Relaxed structures: Zn0.3125Cd0.6875Se/Zn0.25Cd0.4375Mg0.3125S0.6875Se0.3125 on InP(001)

Each layer is strained to the substrate's lattice, and an alloy is one quasirandom cell.

Bulk Zn0.25Cd0.4375Mg0.3125S0.6875Se0.3125, strained in its (001) plane (7 Cd, 5 Mg, 11 S, 5 Se and 4 Zn atoms), relaxed in r2SCAN+rVV10:
32
Lattice="8.3226 0 0 0 8.3226 0 0 0 11.1079" pbc="T T T"
Mg 4.103 0 0.81
Zn 0.028 0.079 0.776
Zn 8.297 4.105 0.834
Cd 4.196 4.148 0.873
S 1.998 0.083 2.053
S 1.948 4.108 2.128
Se 6.302 8.277 2.136
S 6.383 4.22 2.227
Mg 2.034 2.074 3.482
Mg 6.293 2.123 3.512
Zn 6.288 6.215 3.491
Cd 2.02 6.282 3.467
S 4.166 2.042 4.719
S 4.278 6.258 4.741
S 8.321 1.98 4.837
S 8.193 6.348 4.858
Mg 4.268 0.003 6.087
Zn 8.229 0.015 6.121
Cd 4.202 4.138 6.181
Cd 8.292 4.158 6.164
Se 2.015 0.006 7.398
S 6.318 0.076 7.494
S 2.073 4.129 7.559
S 6.262 4.077 7.67
Cd 6.314 6.284 8.937
Mg 6.358 2.029 9.02
Cd 2.016 6.218 8.968
Cd 1.968 2.08 9.06
Se 4.223 2.031 10.419
Se 4.167 6.274 10.453
S 8.254 2.1 10.612
Se 0 6.236 10.64

A superlattice of the two layers (24 Cd, 8 Mg, 18 S, 30 Se and 16 Zn atoms), relaxed in r2SCAN:
96
Lattice="8.3226 0 0 0 8.3226 0 0 0 34.9233" pbc="T T T"
Zn 4.208 0.019 0.597
Cd 4.206 4.165 0.617
Zn 8.266 0.017 0.679
Zn 8.275 4.141 0.706
Se 2.099 8.3 1.916
Se 1.992 4.178 2.039
Se 6.214 0.095 2.093
Se 6.323 4.065 2.198
Cd 2.079 2.039 3.579
Zn 6.254 2.052 3.62
Cd 2.07 6.28 3.619
Cd 6.242 6.273 3.673
Se 4.257 2.075 5.089
Se 8.232 2.061 5.099
Se 0.024 6.237 5.27
Se 4.127 6.239 5.262
Cd 0.017 0.047 6.81
Cd 4.128 0.055 6.813
Cd 0.021 4.092 6.817
Cd 4.132 4.098 6.818
Se 6.241 0.005 8.38
Se 6.239 4.155 8.407
Se 2.063 0.114 8.487
Se 2.077 4.031 8.514
Zn 2.057 2.055 10.013
Cd 6.263 2.065 10.014
Cd 2.06 6.248 10.006
Cd 6.266 6.258 10
Se 4.056 1.97 11.464
Se 0.102 2.08 11.54
Se 4.176 6.349 11.599
Se 8.311 6.238 11.671
Zn 0.016 0.038 12.97
Zn 4.172 0.043 13.002
Zn 0 4.12 12.972
Cd 4.182 4.114 13.008
Se 2.075 0.022 14.332
Se 6.276 0.132 14.377
Se 1.961 4.148 14.418
Se 6.38 4.038 14.486
Cd 6.318 6.277 15.918
Cd 2.026 2.066 16.02
Zn 6.322 2.056 15.963
Cd 2.007 6.267 15.96
Se 4.297 2.048 17.381
Se 4.168 6.272 17.451
Se 8.207 2.093 17.585
Se 8.317 6.241 17.66
Mg 4.128 0.011 18.921
Zn 0.017 0.021 18.968
Cd 4.202 4.148 19.002
Zn 8.292 4.16 19.033
S 2.027 0.081 20.211
S 1.964 4.097 20.312
Se 6.282 8.272 20.334
S 6.365 4.23 20.425
Mg 2.037 2.051 21.687
Mg 6.275 2.122 21.715
Zn 6.276 6.221 21.72
Cd 2.041 6.285 21.667
S 4.159 2.039 22.959
S 4.275 6.273 22.997
S 8.315 1.979 23.053
S 8.205 6.353 23.077
Mg 4.268 0.016 24.365
Zn 8.231 0.02 24.376
Cd 4.196 4.139 24.435
Cd 8.296 4.159 24.409
Se 2.013 0.011 25.681
S 6.322 0.088 25.772
S 2.07 4.134 25.836
S 6.263 4.092 25.935
Cd 6.306 6.294 27.24
Mg 6.359 2.052 27.304
Cd 2.018 6.222 27.269
Cd 1.979 2.086 27.359
Se 4.233 2.021 28.742
Se 4.164 6.293 28.783
S 8.253 2.102 28.914
Se 8.32 6.229 28.951
Zn 0.031 0.079 30.2
Mg 4.107 0.007 30.287
Zn 8.295 4.097 30.282
Cd 4.193 4.15 30.306
S 1.979 0.078 31.524
S 1.95 4.095 31.592
Se 6.332 8.28 31.604
S 6.373 4.213 31.692
Mg 2.004 2.062 32.972
Mg 6.298 2.116 33
Zn 6.321 6.218 32.979
Cd 1.991 6.27 32.959
S 4.153 1.978 34.186
S 4.281 6.357 34.198
S 8.312 2.084 34.391
S 8.189 6.238 34.419
